Relaxed point defects in Ag2MgGeTe4 (I-42m)

Each is one defect in a periodic cell, named by the atoms that it adds and removes. Nearby atoms may have rearranged, and its site needn't be the most stable one. Unless it was free, the lattice is the bulk crystal's, which may come from another functional.

Ga in place of one Ge atom (Ag32GaGe15Mg16Te64, charge -1), relaxed in r2SCAN+rVV10:
128
Lattice="0 -12.6287 -12.6226 -12.6287 0 -12.6226 12.6287 0 -12.6226" pbc="T T T"
Ag 3.142 -12.614 -34.696
Te 1.499 -11.13 -33.098
Mg 3.135 -9.497 -31.578
Ge 0.003 -6.329 -31.554
Mg -3.136 -9.498 -31.538
Te -1.502 -11.132 -30.018
Te 4.826 -11.141 -29.996
Te 1.492 -7.804 -29.993
Ag -3.148 -12.602 -28.404
Ag -6.302 -9.473 -28.402
Ag -0.022 -9.481 -28.415
Ag -3.156 -6.322 -28.404
Ag 0.001 -3.161 -28.393
Te -4.649 -10.965 -26.784
Te 1.675 -10.958 -26.828
Te 7.986 -10.957 -26.794
Te -1.665 -7.984 -26.793
Te 4.645 -7.988 -26.8
Te 1.673 -4.648 -26.795
Ge 3.149 -9.482 -25.256
Ge -9.462 -9.468 -25.235
Ge -3.161 -9.466 -25.25
Ge 9.484 -9.479 -25.236
Mg -6.314 -6.318 -25.247
Mg -0.005 -6.317 -25.25
Ge -3.163 -3.166 -25.238
Ge 3.149 -3.15 -25.236
Mg -0.003 -0.002 -25.216
Te -7.981 -10.973 -23.696
Te -1.665 -10.964 -23.703
Te 4.65 -10.959 -23.696
Te 10.96 -10.954 -23.663
Te -4.649 -7.985 -23.683
Te 1.67 -7.982 -23.699
Te 7.983 -7.984 -23.696
Te -1.665 -4.657 -23.702
Te 4.645 -4.649 -23.695
Te 1.667 -1.677 -23.666
Ag -12.602 -9.475 -22.075
Ag -6.324 -9.478 -22.087
Ag 0 -9.471 -22.096
Ag 6.315 -9.472 -22.091
Ag -9.466 -6.321 -22.084
Ag -3.155 -6.313 -22.083
Ag 3.155 -6.314 -22.088
Ag -6.305 -3.158 -22.085
Ag -0.029 -3.155 -22.078
Ag 6.309 -3.156 -22.09
Ag -3.152 -0.019 -22.081
Te -4.831 -11.149 -20.49
Te 1.489 -11.144 -20.493
Te 7.799 -11.143 -20.499
Te -7.8 -7.805 -20.476
Te -1.485 -7.803 -20.483
Te 4.831 -7.798 -20.489
Te 11.143 -7.803 -20.492
Te -4.825 -4.83 -20.481
Te 1.483 -4.83 -20.499
Te 7.797 -4.832 -20.495
Te -1.501 -1.499 -20.48
Te 4.824 -1.49 -20.493
Mg -3.134 -3.136 -18.961
Mg -3.164 -9.472 -18.936
Mg 3.161 -9.47 -18.936
Ge -6.31 -6.316 -18.935
Ge 0.001 -6.303 -18.931
Ge 6.317 -6.316 -18.925
Mg -9.467 -3.164 -18.936
Mg 9.467 -3.165 -18.938
Mg 3.129 -3.139 -18.915
Ge -6.296 -0.002 -18.93
Ga -0.004 0.001 -18.94
Ge 6.301 -0.004 -18.933
Te -1.489 -11.139 -17.378
Te 4.828 -11.142 -17.381
Te -4.823 -7.801 -17.376
Te 1.489 -7.804 -17.379
Te 7.809 -7.809 -17.39
Te -7.798 -4.828 -17.378
Te -1.486 -4.823 -17.375
Te 4.82 -4.825 -17.392
Te 11.141 -4.828 -17.383
Te -4.817 -1.489 -17.372
Te 1.494 -1.502 -17.397
Te 7.803 -1.493 -17.383
Ag -6.311 -9.475 -15.777
Ag 0.006 -9.472 -15.767
Ag -9.471 -6.316 -15.778
Ag -3.153 -6.308 -15.78
Ag 3.159 -6.312 -15.78
Ag -6.306 -3.155 -15.778
Ag 0.034 -3.156 -15.781
Ag 6.309 -3.16 -15.781
Ag -9.467 -0.002 -15.772
Ag 3.148 -0.027 -15.798
Ag 9.469 -0.004 -15.775
Te 1.671 -10.963 -14.161
Te -1.672 -7.982 -14.177
Te 4.648 -7.989 -14.185
Te 1.669 -4.655 -14.161
Te -4.641 -4.643 -14.171
Te 7.983 -4.649 -14.183
Te -7.98 -1.676 -14.176
Te -1.671 -1.678 -14.206
Te 4.648 -1.668 -14.171
Te 10.958 -1.672 -14.168
Mg 0.001 -0.002 -12.657
Mg -6.315 -6.316 -12.626
Mg 0.001 -6.318 -12.622
Ge 3.168 -3.165 -12.627
Ge -3.145 -3.148 -12.629
Mg -6.317 0 -12.622
Mg 6.313 -0.004 -12.628
Te 1.665 -7.978 -11.077
Te -1.669 -4.651 -11.071
Te 4.653 -4.649 -11.06
Te -4.649 -1.672 -11.072
Te 1.67 -1.667 -11.081
Te 7.976 -1.664 -11.081
Ag -3.154 -6.318 -9.465
Ag 0.005 -3.161 -9.475
Ag -3.155 -0.001 -9.471
Ag 3.166 -0.002 -9.469
Te 1.487 -4.832 -7.867
Te -1.484 -1.49 -7.867
Te 4.833 -1.488 -7.86
Ge 0.003 -0.002 -6.309
Te 1.492 -1.493 -4.754

Ga in place of one Ge atom (Ag32GaGe15Mg16Te64, charge +1), relaxed in r2SCAN+rVV10:
128
Lattice="0 -12.6287 -12.6226 -12.6287 0 -12.6226 12.6287 0 -12.6226" pbc="T T T"
Mg 0.001 -12.62 -37.842
Te 1.497 -11.127 -33.098
Ge -6.299 -12.621 -31.551
Ga -0.005 -12.622 -31.558
Mg 3.138 -9.499 -31.566
Ge 0.001 -6.323 -31.551
Mg -3.146 -9.485 -31.534
Te -1.5 -11.119 -30.013
Te 4.826 -11.146 -29.984
Te 1.495 -7.803 -29.985
Ag -3.14 -12.592 -28.398
Ag -6.305 -9.467 -28.403
Ag -0.013 -9.473 -28.411
Ag -3.151 -6.319 -28.406
Ag 0.001 -3.157 -28.395
Te -4.645 -10.953 -26.789
Te 1.689 -10.953 -26.832
Te 7.993 -10.956 -26.794
Te -1.664 -7.98 -26.795
Te 4.647 -7.986 -26.802
Te 1.675 -4.636 -26.793
Mg 0.008 -12.625 -25.279
Mg -6.311 -12.627 -25.248
Mg 6.316 -12.625 -25.247
Ge -9.462 -9.461 -25.24
Ge -3.154 -9.465 -25.244
Ge 3.157 -9.478 -25.247
Ge 9.481 -9.473 -25.231
Mg 0.001 -6.311 -25.25
Ge -3.159 -3.159 -25.241
Ge 3.155 -3.145 -25.231
Te -7.969 -10.959 -23.697
Te -1.659 -10.961 -23.696
Te 4.654 -10.957 -23.687
Te 10.962 -10.948 -23.657
Te -4.642 -7.976 -23.679
Te 1.672 -7.978 -23.695
Te 7.983 -7.979 -23.686
Te -1.658 -4.646 -23.696
Te 4.648 -4.644 -23.686
Te 1.678 -1.66 -23.66
Ag -9.471 -12.584 -22.081
Ag -3.151 -12.625 -22.093
Ag -12.595 -9.467 -22.079
Ag -6.315 -9.465 -22.085
Ag 0.004 -9.466 -22.095
Ag 6.321 -9.472 -22.084
Ag -9.463 -6.321 -22.078
Ag -3.149 -6.304 -22.087
Ag 3.156 -6.309 -22.088
Ag 9.479 -6.32 -22.079
Ag -6.305 -3.155 -22.082
Ag -0.032 -3.124 -22.086
Ag -3.145 -0.024 -22.088
Te -4.833 -11.149 -20.493
Te 1.489 -11.141 -20.494
Te 7.809 -11.145 -20.498
Te -7.8 -7.806 -20.47
Te -1.486 -7.799 -20.487
Te 4.834 -7.793 -20.494
Te 11.149 -7.804 -20.488
Te -4.825 -4.829 -20.48
Te 1.472 -4.822 -20.513
Te 7.796 -4.83 -20.499
Te -1.505 -1.492 -20.47
Te 4.823 -1.475 -20.498
Mg -3.145 -3.135 -18.951
Mg -3.16 -9.475 -18.938
Mg 3.161 -9.463 -18.942
Ge -6.312 -6.315 -18.929
Ge 0.001 -6.3 -18.936
Ge 6.315 -6.31 -18.928
Mg 3.13 -3.144 -18.932
Ge 6.306 -0.007 -18.93
Te -1.487 -11.138 -17.374
Te 4.827 -11.133 -17.379
Te -4.819 -7.802 -17.369
Te 1.489 -7.797 -17.381
Te 7.805 -7.8 -17.383
Te -7.799 -4.82 -17.369
Te -1.484 -4.814 -17.368
Te 4.817 -4.817 -17.395
Te 11.14 -4.823 -17.379
Te -4.814 -1.476 -17.358
Te 1.503 -1.499 -17.4
Te 7.806 -1.494 -17.378
Ag 3.163 -12.622 -15.775
Ag -6.308 -9.474 -15.773
Ag 0.006 -9.465 -15.775
Ag -9.469 -6.308 -15.771
Ag -3.151 -6.306 -15.776
Ag 3.159 -6.306 -15.787
Ag 6.313 -3.163 -15.787
Ag -6.305 -3.149 -15.773
Ag 0.041 -3.149 -15.785
Ag 3.162 -0.04 -15.788
Ag 9.472 -0.002 -15.777
Te 1.676 -10.951 -14.169
Te -1.671 -7.983 -14.177
Te 4.648 -7.978 -14.19
Te -4.637 -4.638 -14.171
Te 1.676 -4.649 -14.165
Te 7.991 -4.644 -14.188
Te -7.983 -1.668 -14.177
Te -1.671 -1.679 -14.203
Te 4.658 -1.676 -14.168
Te 10.962 -1.667 -14.17
Mg -6.313 -6.311 -12.621
Mg -0.002 -6.312 -12.624
Mg 6.319 -6.311 -12.627
Ge 3.167 -3.161 -12.619
Ge -3.146 -3.148 -12.617
Te 1.666 -7.971 -11.072
Te -1.668 -4.652 -11.061
Te 4.654 -4.648 -11.05
Te -4.649 -1.667 -11.063
Te 1.67 -1.664 -11.071
Te 7.977 -1.661 -11.073
Ag 0.005 -3.158 -9.472
Ag -6.321 -3.148 -9.462
Ag 3.166 0 -9.466
Te 1.486 -4.832 -7.868
Te -1.481 -1.484 -7.869
Te 4.837 -1.483 -7.86
Mg -3.16 -3.161 -6.321
Mg 3.158 -3.157 -6.313
Ge 0.005 0.001 -6.308
Te 1.493 -1.488 -4.747

One Mg vacancy (Ag16Ge8Mg7Te32), relaxed in r2SCAN+rVV10:
63
Lattice="-12.6287 0 0 0 -12.6287 0 18.943 18.943 12.6226" pbc="T T T"
Ge -3.136 -9.492 0.037
Mg -6.314 -6.314 0
Mg 0 -6.314 0
Ge -9.492 -3.136 0.037
Mg -6.314 0 0
Te 1.559 -1.559 1.309
Te -1.559 1.559 1.309
Te -4.652 -7.977 1.568
Te 1.665 -8.004 1.565
Te -7.977 -4.652 1.568
Te -1.665 -4.625 1.565
Te -4.625 -1.665 1.565
Te -8.004 1.665 1.565
Ag 0.107 -3.06 3.053
Ag 3.06 -0.107 3.053
Ag -3.06 0.107 3.053
Ag -0.107 3.06 3.053
Ag -3.14 -6.312 3.163
Ag 3.14 -6.317 3.163
Ag -6.312 -3.14 3.163
Ag -6.317 3.14 3.163
Te 1.463 -4.795 4.735
Te -1.486 -1.486 4.714
Te 4.795 -1.463 4.735
Te -4.795 1.463 4.735
Te 1.486 1.486 4.714
Te -1.463 4.795 4.735
Te -4.831 -4.831 4.766
Te 4.831 4.831 4.766
Mg -3.147 -3.147 6.312
Ge 0 0 6.277
Ge 6.314 0 6.311
Mg 3.147 3.147 6.312
Mg 9.462 3.167 6.311
Ge 0 6.314 6.311
Ge 6.314 6.314 6.346
Mg 3.167 9.462 6.311
Te 4.852 1.519 7.887
Te 11.145 1.484 7.856
Te 7.801 4.828 7.908
Te 1.519 4.852 7.887
Te 4.828 7.801 7.908
Te 11.11 7.777 7.887
Te 1.484 11.145 7.856
Te 7.777 11.11 7.887
Ag 12.626 3.174 9.46
Ag 12.631 9.454 9.46
Ag 3.174 12.626 9.46
Ag 9.454 12.631 9.46
Ag 6.208 3.255 9.569
Ag 3.255 6.208 9.569
Ag 9.374 6.421 9.569
Ag 6.421 9.374 9.569
Te 10.939 4.649 11.058
Te 14.318 7.98 11.058
Te 4.649 10.939 11.058
Te 10.966 10.966 11.054
Te 7.98 14.318 11.058
Te 14.291 14.291 11.054
Te 4.756 4.756 11.313
Te 7.873 7.873 11.313
Ge 9.451 9.451 12.585
Ge 15.807 15.807 12.585
